Relaxed structures from a DFT study of H at the (11-24)[1-100] symmetric tilt grain boundary in hcp Ru

They can include metastable forms and reference structures, such as a clean host or a free molecule. Learned potentials proposed many of the starting structures, and made any amorphous part.

A bicrystal and its third vector (HRu120), relaxed in r2SCAN:
121
Lattice="4.6836 -6.8859 0.0001 4.6836 6.8859 0 0.0003 -0.0002 25.798" pbc="T T T"
Ru 4.289 -2.731 0
Ru 2.734 0.712 0
Ru 7.419 0.712 0
Ru 4.288 4.154 0
Ru 5.075 -5.182 1.162
Ru 1.948 -1.739 1.162
Ru 6.632 -1.739 1.162
Ru 5.074 1.704 1.162
Ru 4.275 -0.72 1.779
Ru 2.748 2.723 1.78
Ru 7.432 2.723 1.78
Ru 4.275 6.166 1.779
Ru 5.041 -3.056 2.617
Ru 1.982 0.387 2.617
Ru 6.665 0.387 2.617
Ru 5.042 3.83 2.617
Ru 4.253 -5.44 3.56
Ru 2.77 -1.997 3.56
Ru 7.453 -1.998 3.56
Ru 4.253 1.446 3.56
Ru 5.071 -0.931 4.334
Ru 1.952 2.511 4.336
Ru 6.636 2.511 4.335
Ru 5.071 5.954 4.335
Ru 4.301 -3.318 5.191
Ru 2.723 0.125 5.189
Ru 7.407 0.126 5.191
Ru 4.301 3.568 5.19
Ru 5.078 -5.691 6.008
Ru 1.945 -2.248 6.007
Ru 6.629 -2.249 6.005
Ru 5.078 1.195 6.007
Ru 4.286 -1.199 6.877
Ru 2.736 2.244 6.878
Ru 7.421 2.242 6.88
Ru 4.289 5.689 6.877
Ru 5.065 -3.572 7.695
Ru 1.959 -0.131 7.695
Ru 6.643 -0.129 7.695
Ru 5.065 3.315 7.696
Ru 2.729 -2.515 8.549
Ru 7.416 -2.516 8.539
Ru 4.296 -5.958 8.555
Ru 4.292 0.931 8.551
Ru 5.101 -1.443 9.32
Ru 1.916 1.994 9.329
Ru 6.598 1.993 9.327
Ru 5.111 5.435 9.328
Ru 4.316 -3.835 10.269
Ru 2.698 -0.394 10.275
Ru 7.392 -0.391 10.27
Ru 4.323 3.049 10.276
Ru 6.62 -2.732 11.047
Ru 5.091 -6.17 11.109
Ru 1.933 -2.731 11.105
Ru 5.09 0.717 11.102
Ru 4.279 -1.703 11.73
Ru 2.742 1.721 11.735
Ru 7.416 1.73 11.732
Ru 4.298 5.18 11.735
Ru 5.073 -4.169 12.899
H 6.257 -2.647 12.899
Ru 1.948 -0.726 12.899
Ru 6.641 -0.712 12.899
Ru 5.081 2.72 12.899
Ru 4.28 -1.703 14.068
Ru 2.742 1.721 14.064
Ru 7.416 1.73 14.067
Ru 4.299 5.181 14.063
Ru 5.091 -6.17 14.689
Ru 1.933 -2.731 14.693
Ru 5.091 0.717 14.696
Ru 6.621 -2.732 14.752
Ru 4.316 -3.835 15.529
Ru 2.699 -0.394 15.524
Ru 7.392 -0.391 15.529
Ru 4.323 3.049 15.523
Ru 5.102 -1.443 16.478
Ru 1.916 1.994 16.47
Ru 6.599 1.993 16.471
Ru 5.111 5.435 16.471
Ru 4.297 -5.958 17.244
Ru 2.73 -2.516 17.249
Ru 4.293 0.931 17.248
Ru 7.416 -2.516 17.26
Ru 5.065 -3.573 18.103
Ru 1.96 -0.131 18.104
Ru 6.643 -0.129 18.104
Ru 5.065 3.314 18.103
Ru 4.287 -1.2 18.921
Ru 2.736 2.243 18.92
Ru 7.421 2.242 18.918
Ru 4.29 5.689 18.921
Ru 5.079 -5.691 19.791
Ru 1.946 -2.248 19.791
Ru 6.63 -2.249 19.793
Ru 5.079 1.195 19.791
Ru 4.301 -3.319 20.608
Ru 2.724 0.125 20.609
Ru 7.407 0.125 20.608
Ru 4.301 3.568 20.609
Ru 5.072 -0.932 21.464
Ru 1.953 2.511 21.463
Ru 6.637 2.511 21.463
Ru 5.072 5.953 21.464
Ru 4.254 -5.441 22.239
Ru 2.771 -1.998 22.239
Ru 7.454 -1.998 22.239
Ru 4.254 1.446 22.238
Ru 5.042 -3.056 23.182
Ru 1.982 0.386 23.182
Ru 6.666 0.387 23.182
Ru 5.043 3.83 23.181
Ru 4.275 -0.72 24.02
Ru 2.749 2.723 24.019
Ru 7.432 2.722 24.018
Ru 4.276 6.166 24.02
Ru 5.076 -5.182 24.637
Ru 1.949 -1.739 24.637
Ru 6.633 -1.739 24.636
Ru 5.075 1.704 24.636

A bicrystal and its third vector (HRu60), relaxed in r2SCAN:
61
Lattice="4.6836 0 -0.0001 0 6.8859 0 -0.0004 0 25.8172" pbc="T T T"
Ru 2.735 0.715 0
Ru 4.29 4.157 0
Ru 0.393 1.706 1.162
Ru 1.95 5.149 1.162
Ru 2.748 2.726 1.779
Ru 4.277 6.168 1.777
Ru 1.983 0.388 2.616
Ru 0.36 3.831 2.617
Ru 4.255 1.449 3.559
Ru 2.772 4.891 3.559
Ru 1.955 2.514 4.334
Ru 0.388 5.957 4.333
Ru 2.725 0.128 5.188
Ru 4.302 3.57 5.189
Ru 0.396 1.197 6.007
Ru 1.947 4.639 6.005
Ru 2.738 2.245 6.878
Ru 4.29 5.691 6.874
Ru 0.383 3.317 7.694
Ru 1.96 6.758 7.693
Ru 2.733 4.372 8.537
Ru 4.297 0.933 8.553
Ru 1.92 1.996 9.328
Ru 0.419 5.443 9.321
Ru 4.317 3.053 10.273
Ru 2.707 6.497 10.272
Ru 1.939 4.153 11.049
Ru 0.407 0.721 11.103
Ru 2.742 1.72 11.739
Ru 4.288 5.19 11.738
Ru 0.392 2.715 12.909
H 1.579 4.232 12.909
Ru 1.957 6.168 12.908
Ru 2.74 1.721 14.079
Ru 4.286 5.19 14.081
Ru 0.406 0.721 14.715
Ru 1.937 4.155 14.77
Ru 4.315 3.054 15.545
Ru 2.706 6.498 15.546
Ru 1.918 1.998 16.49
Ru 0.417 5.444 16.497
Ru 4.295 0.934 17.265
Ru 2.732 4.373 17.281
Ru 0.381 3.318 18.124
Ru 1.959 6.759 18.125
Ru 2.736 2.246 18.94
Ru 4.288 5.692 18.944
Ru 0.394 1.198 19.812
Ru 1.946 4.641 19.814
Ru 2.724 0.129 20.63
Ru 4.301 3.572 20.629
Ru 1.953 2.516 21.484
Ru 0.387 5.959 21.485
Ru 4.253 1.45 22.26
Ru 2.771 4.893 22.26
Ru 1.982 0.39 23.202
Ru 0.358 3.832 23.201
Ru 2.747 2.727 24.039
Ru 4.276 6.17 24.042
Ru 0.391 1.707 24.656
Ru 1.948 5.151 24.656
